Relaxed point defects in Pd7Ca2Al (P4/mmm)

Each is one defect in a periodic cell, named by the atoms that it adds and removes. Nearby atoms may have rearranged, and its site needn't be the most stable one. Unless it was free, the lattice is the bulk crystal's, which may come from another functional.

One interstitial B atom (Al10BCa20Pd70), relaxed in r2SCAN with the lattice free:
101
Lattice="8.2381 -4.1191 0 4.1191 8.2381 0 0 0 19.5648" pbc="T T T"
Pd 8.169 -2.054 0.007
Pd 4.133 -2.042 0.007
Pd 2.062 -0.055 0.007
Pd 6.175 0.011 0.007
Pd 10.289 0.077 0.007
B 2.056 2.07 0.007
Pd 4.181 2.076 0.007
Pd 8.217 2.063 0.007
Pd 6.168 4.147 0.007
Pd 10.301 4.112 0.007
Pd 4.116 6.189 0.007
Ca 8.235 4.13 2.045
Pd 6.182 -2.056 2.052
Ca 4.141 -0.008 2.07
Ca 8.21 0.03 2.07
Pd 2.056 2.07 2.125
Pd 6.168 2.078 2.052
Pd 10.287 2.064 2.052
Ca 12.335 4.105 2.07
Ca 4.135 4.155 2.07
Pd 6.182 6.196 2.052
Pd 4.113 -2.055 4.099
Pd 8.22 -2.051 4.089
Pd 2.058 -0.004 4.089
Pd 6.175 0.011 4.1
Pd 10.292 0.025 4.089
Pd 4.13 2.072 4.089
Pd 8.237 2.077 4.099
Pd 6.182 4.127 4.099
Pd 10.288 4.132 4.099
Pd 4.116 6.189 4.1
Ca 8.235 -4.105 6.072
Ca 4.112 0.012 6.072
Ca 8.238 0.01 6.072
Pd 2.056 2.07 6.137
Ca 4.115 4.127 6.072
Ca 8.235 4.13 6.08
Pd 6.172 -2.046 6.15
Pd 6.178 2.068 6.15
Pd 10.297 2.073 6.15
Pd 6.173 6.186 6.15
Pd 4.114 -2.048 8.262
Pd 8.236 -2.048 8.258
Pd 2.056 0.012 8.258
Pd 6.175 0.011 8.26
Pd 10.295 0.01 8.258
Pd 4.114 2.07 8.258
Pd 8.236 2.07 8.262
Pd 6.175 4.129 8.262
Pd 10.294 4.131 8.262
Pd 4.116 6.189 8.26
Al 8.236 -4.108 9.789
Al 6.176 -2.047 9.789
Al 4.115 0.012 9.789
Al 8.235 0.01 9.789
Al 2.056 2.07 9.789
Al 6.174 2.069 9.789
Al 10.296 2.069 9.789
Al 4.115 4.129 9.789
Al 8.235 4.13 9.789
Al 6.174 6.191 9.789
Pd 4.114 -2.048 11.316
Pd 8.236 -2.048 11.32
Pd 2.056 0.012 11.32
Pd 6.175 0.011 11.318
Pd 10.295 0.01 11.32
Pd 4.114 2.07 11.32
Pd 8.236 2.07 11.316
Pd 6.175 4.129 11.316
Pd 10.294 4.131 11.316
Pd 4.116 6.189 11.318
Pd 6.172 -2.046 13.428
Pd 2.056 2.07 13.441
Pd 6.178 2.068 13.428
Pd 10.297 2.073 13.428
Pd 6.173 6.186 13.428
Ca 8.235 -4.105 13.506
Ca 4.112 0.012 13.506
Ca 8.238 0.01 13.506
Ca 4.115 4.127 13.506
Ca 8.235 4.13 13.498
Pd 4.113 -2.055 15.479
Pd 8.22 -2.051 15.489
Pd 2.058 -0.004 15.489
Pd 6.175 0.011 15.478
Pd 10.292 0.025 15.489
Pd 4.13 2.072 15.489
Pd 8.237 2.077 15.479
Pd 6.182 4.127 15.479
Pd 10.288 4.132 15.479
Pd 4.116 6.189 15.478
Pd 6.182 -2.056 17.526
Ca 4.141 -0.008 17.508
Ca 8.21 0.03 17.508
Pd 2.056 2.07 17.453
Pd 6.168 2.078 17.526
Pd 10.287 2.064 17.526
Ca 8.235 4.13 17.533
Ca 12.335 4.105 17.508
Ca 4.135 4.155 17.508
Pd 6.182 6.196 17.526
